Relaxed structures: Fm-3m Cu(111) on R-3m KTbS2(10-14)

20 cells of Cu(111) on 3 of KTbS2(10-14), with [2-1-1] along [20-2-1]; the film is strained by −1.1% and −4.0% in the plane and +1.7% along its normal. The learned potential PET-MAD placed the film on the substrate, for up to three pairs of terminations. DFT then relaxed up to 6 Å on each side of the interface, with the rest of the substrate held and the rest of the film rigid, and the same atoms of each slab alone.

The interface (Cu120K21S42Tb21), relaxed in r2SCAN+rVV10:
204
Lattice="0 8.6423 0 -12.1148 0 0 0 0 44.8" pbc="T T F"
K -12.109 5.933 7.025
K -8.071 5.933 7.025
K -4.033 5.933 7.025
S -10.093 8.427 7.019
S -6.055 8.427 7.019
S -2.017 8.427 7.019
Tb -8.077 1.52 7.4
Tb -4.038 1.52 7.4
Tb 0 1.52 7.4
S -10.094 3.438 7.369
S -6.056 3.438 7.369
S -2.018 3.438 7.369
S -8.076 1.644 10.043
S -4.038 1.644 10.043
S 0 1.644 10.043
Tb -10.096 3.558 10.116
Tb -6.058 3.558 10.116
Tb -2.02 3.558 10.116
K -10.094 7.818 10.117
K -6.056 7.818 10.117
K -2.018 7.818 10.117
S -8.077 5.407 10.296
S -4.039 5.407 10.296
S -0.001 5.407 10.296
S -10.096 3.533 12.891
S -6.057 3.533 12.891
S -2.019 3.533 12.891
K -8.076 1.095 13.068
K -4.038 1.095 13.068
K 0 1.095 13.068
Tb -8.076 5.416 13.068
Tb -4.038 5.416 13.068
Tb 0 5.416 13.068
S -10.096 7.299 13.246
S -6.057 7.299 13.246
S -2.019 7.299 13.246
S -8.076 5.42 15.835
S -4.038 5.42 15.835
S 0 5.42 15.835
K -10.096 2.982 16.013
K -6.057 2.982 16.013
K -2.019 2.982 16.013
Tb -10.096 7.303 16.013
Tb -6.057 7.303 16.013
Tb -2.019 7.303 16.013
S -8.076 0.543 16.191
S -4.038 0.543 16.191
S 0 0.543 16.191
S -10.096 7.307 18.78
S -6.057 7.307 18.78
S -2.019 7.307 18.78
Tb -8.076 0.547 18.957
Tb -4.038 0.547 18.957
Tb 0 0.547 18.957
K -8.076 4.868 18.957
K -4.038 4.868 18.957
K 0 4.868 18.957
S -10.096 2.43 19.135
S -6.057 2.43 19.135
S -2.019 2.43 19.135
S -8.074 0.554 21.701
S -4.037 0.553 21.701
S 0.001 0.56 21.707
Tb -10.089 2.441 21.888
Tb -2.023 2.442 21.892
Tb -6.055 2.45 21.89
K -10.099 6.759 21.909
K -6.057 6.761 21.936
K -2.011 6.758 21.918
S -12.113 4.322 22.082
S -8.075 4.339 22.087
S -4.035 4.341 22.092
S -10.077 2.405 24.645
S -6.054 2.411 24.614
K -8.069 -0.001 24.711
K -4.038 0 24.71
S -2.032 2.406 24.65
K -12.112 8.63 24.727
Tb -12.106 4.272 24.83
Tb -8.077 4.281 24.847
Tb -4.035 4.278 24.853
S -10.097 6.173 25.062
S -2.005 6.16 25.102
S -6.055 6.155 25.246
Cu -9.758 2.623 27.133
Cu -2.461 2.623 27.174
Cu -9.754 6.954 27.295
Cu -2.467 6.961 27.317
Cu -4.889 2.631 27.44
Cu -6.11 4.803 27.36
Cu -4.902 6.961 27.44
Cu -7.336 2.633 27.459
Cu -0.049 2.652 27.518
Cu -10.951 4.805 27.507
Cu -1.272 4.813 27.471
Cu -7.323 6.96 27.464
Cu -10.955 0.495 27.585
Cu -8.54 0.492 27.6
Cu -6.111 0.491 27.561
Cu -3.683 0.493 27.602
Cu -1.263 0.495 27.581
Cu -8.539 4.769 27.621
Cu -3.684 4.768 27.63
Cu -0.052 6.973 27.552
Cu -10.934 3.388 29.531
Cu -6.109 3.41 29.508
Cu -1.287 3.394 29.519
Cu -8.539 7.681 29.528
Cu -3.684 7.679 29.523
Cu -7.315 1.241 29.599
Cu -4.907 1.242 29.597
Cu -0.053 1.245 29.608
Cu -9.748 1.255 29.579
Cu -2.471 1.255 29.579
Cu -8.544 3.362 29.561
Cu -3.679 3.359 29.56
Cu -0.055 5.55 29.572
Cu -9.751 5.565 29.584
Cu -7.309 5.556 29.572
Cu -4.913 5.558 29.572
Cu -2.468 5.565 29.581
Cu -10.943 7.699 29.565
Cu -6.109 7.701 29.569
Cu -1.277 7.701 29.569
Cu -9.744 4.147 31.646
Cu -7.323 4.145 31.633
Cu -4.897 4.145 31.633
Cu -2.478 4.146 31.643
Cu -0.053 4.141 31.625
Cu -9.741 8.464 31.635
Cu -7.324 8.462 31.642
Cu -4.896 8.463 31.641
Cu -2.48 8.465 31.635
Cu -0.053 8.463 31.648
Cu -10.955 1.99 31.659
Cu -8.533 1.985 31.661
Cu -6.11 1.996 31.655
Cu -3.688 1.985 31.661
Cu -1.266 1.992 31.657
Cu -10.958 6.305 31.663
Cu -8.532 6.308 31.657
Cu -6.11 6.305 31.665
Cu -3.688 6.309 31.656
Cu -1.263 6.305 31.664
Cu -10.956 0.571 33.743
Cu -8.533 0.571 33.743
Cu -6.11 0.571 33.743
Cu -3.687 0.571 33.743
Cu -1.264 0.571 33.743
Cu -9.745 2.732 33.743
Cu -7.322 2.732 33.743
Cu -4.899 2.732 33.743
Cu -2.476 2.732 33.743
Cu -0.053 2.732 33.743
Cu -10.956 4.892 33.743
Cu -8.533 4.892 33.743
Cu -6.11 4.892 33.743
Cu -3.687 4.892 33.743
Cu -1.264 4.892 33.743
Cu -9.745 7.053 33.743
Cu -7.322 7.053 33.743
Cu -4.899 7.053 33.743
Cu -2.476 7.053 33.743
Cu -0.053 7.053 33.743
Cu -9.748 1.307 35.802
Cu -7.325 1.307 35.802
Cu -4.902 1.307 35.802
Cu -2.479 1.307 35.802
Cu -0.056 1.307 35.802
Cu -10.959 3.467 35.802
Cu -8.536 3.467 35.802
Cu -6.113 3.467 35.802
Cu -3.69 3.467 35.802
Cu -1.267 3.467 35.802
Cu -9.748 5.628 35.802
Cu -7.325 5.628 35.802
Cu -4.902 5.628 35.802
Cu -2.479 5.628 35.802
Cu -0.056 5.628 35.802
Cu -10.959 7.789 35.802
Cu -8.536 7.789 35.802
Cu -6.113 7.789 35.802
Cu -3.69 7.789 35.802
Cu -1.267 7.789 35.802
Cu -10.958 2.05 37.866
Cu -8.535 2.05 37.866
Cu -6.112 2.05 37.866
Cu -3.689 2.05 37.866
Cu -1.266 2.05 37.866
Cu -9.746 4.21 37.866
Cu -7.323 4.21 37.866
Cu -4.9 4.21 37.866
Cu -2.477 4.21 37.866
Cu -0.054 4.21 37.866
Cu -10.958 6.371 37.866
Cu -8.535 6.371 37.866
Cu -6.112 6.371 37.866
Cu -3.689 6.371 37.866
Cu -1.266 6.371 37.866
Cu -9.746 8.532 37.866
Cu -7.323 8.532 37.866
Cu -4.9 8.532 37.866
Cu -2.477 8.532 37.866
Cu -0.054 8.532 37.866

The strained slab of Fm-3m Cu(111) alone (Cu120), relaxed in r2SCAN+rVV10:
120
Lattice="0 8.6423 0 -12.1148 0 0 0 0 24" pbc="T T F"
Cu -10.955 0.494 6.776
Cu -8.532 0.495 6.777
Cu -6.109 0.495 6.776
Cu -3.686 0.494 6.777
Cu -1.263 0.494 6.776
Cu -9.743 2.655 6.777
Cu -7.32 2.655 6.777
Cu -4.897 2.655 6.777
Cu -2.474 2.655 6.777
Cu -0.051 2.655 6.776
Cu -10.955 4.816 6.777
Cu -8.532 4.816 6.777
Cu -6.109 4.816 6.777
Cu -3.686 4.815 6.776
Cu -1.263 4.816 6.777
Cu -9.743 6.976 6.777
Cu -7.32 6.976 6.777
Cu -4.897 6.976 6.777
Cu -2.474 6.976 6.777
Cu -0.052 6.976 6.776
Cu -9.744 1.241 8.854
Cu -7.321 1.241 8.854
Cu -4.898 1.24 8.854
Cu -2.475 1.24 8.854
Cu -0.052 1.24 8.853
Cu -10.955 3.401 8.854
Cu -8.532 3.401 8.854
Cu -6.109 3.401 8.854
Cu -3.686 3.401 8.854
Cu -1.263 3.401 8.854
Cu -9.744 5.562 8.854
Cu -7.321 5.562 8.854
Cu -4.897 5.562 8.853
Cu -2.475 5.562 8.853
Cu -0.052 5.562 8.854
Cu -10.955 7.722 8.854
Cu -8.532 7.722 8.854
Cu -6.109 7.722 8.853
Cu -3.686 7.722 8.854
Cu -1.263 7.722 8.853
Cu -10.956 2.001 10.94
Cu -8.533 2.001 10.94
Cu -6.11 2.001 10.94
Cu -3.687 2.001 10.94
Cu -1.264 2.001 10.94
Cu -9.744 4.162 10.94
Cu -7.321 4.162 10.94
Cu -4.898 4.162 10.94
Cu -2.475 4.162 10.94
Cu -0.052 4.162 10.94
Cu -10.955 6.323 10.94
Cu -8.532 6.323 10.94
Cu -6.109 6.323 10.94
Cu -3.687 6.323 10.94
Cu -1.264 6.323 10.94
Cu -9.744 8.483 10.94
Cu -7.321 8.483 10.94
Cu -4.898 8.483 10.94
Cu -2.475 8.483 10.94
Cu -0.052 8.483 10.94
Cu -10.955 0.59 13.034
Cu -8.532 0.59 13.034
Cu -6.109 0.59 13.034
Cu -3.686 0.59 13.034
Cu -1.263 0.59 13.034
Cu -9.744 2.751 13.034
Cu -7.321 2.751 13.034
Cu -4.898 2.751 13.034
Cu -2.475 2.751 13.034
Cu -0.052 2.751 13.034
Cu -10.955 4.912 13.034
Cu -8.532 4.912 13.034
Cu -6.109 4.912 13.034
Cu -3.686 4.912 13.034
Cu -1.263 4.912 13.034
Cu -9.744 7.072 13.034
Cu -7.321 7.072 13.034
Cu -4.898 7.072 13.034
Cu -2.475 7.072 13.034
Cu -0.052 7.072 13.034
Cu -9.747 1.326 15.093
Cu -7.324 1.326 15.093
Cu -4.901 1.326 15.093
Cu -2.478 1.326 15.093
Cu -0.055 1.326 15.093
Cu -10.958 3.487 15.093
Cu -8.535 3.487 15.093
Cu -6.112 3.487 15.093
Cu -3.689 3.487 15.093
Cu -1.266 3.487 15.093
Cu -9.747 5.647 15.093
Cu -7.324 5.647 15.093
Cu -4.901 5.647 15.093
Cu -2.478 5.647 15.093
Cu -0.055 5.647 15.093
Cu -10.958 7.808 15.093
Cu -8.535 7.808 15.093
Cu -6.112 7.808 15.093
Cu -3.689 7.808 15.093
Cu -1.266 7.808 15.093
Cu -10.957 2.069 17.157
Cu -8.534 2.069 17.157
Cu -6.111 2.069 17.157
Cu -3.688 2.069 17.157
Cu -1.265 2.069 17.157
Cu -9.745 4.23 17.157
Cu -7.322 4.23 17.157
Cu -4.899 4.23 17.157
Cu -2.476 4.23 17.157
Cu -0.053 4.23 17.157
Cu -10.957 6.39 17.157
Cu -8.534 6.39 17.157
Cu -6.111 6.39 17.157
Cu -3.688 6.39 17.157
Cu -1.265 6.39 17.157
Cu -9.745 8.551 17.157
Cu -7.322 8.551 17.157
Cu -4.899 8.551 17.157
Cu -2.476 8.551 17.157
Cu -0.053 8.551 17.157
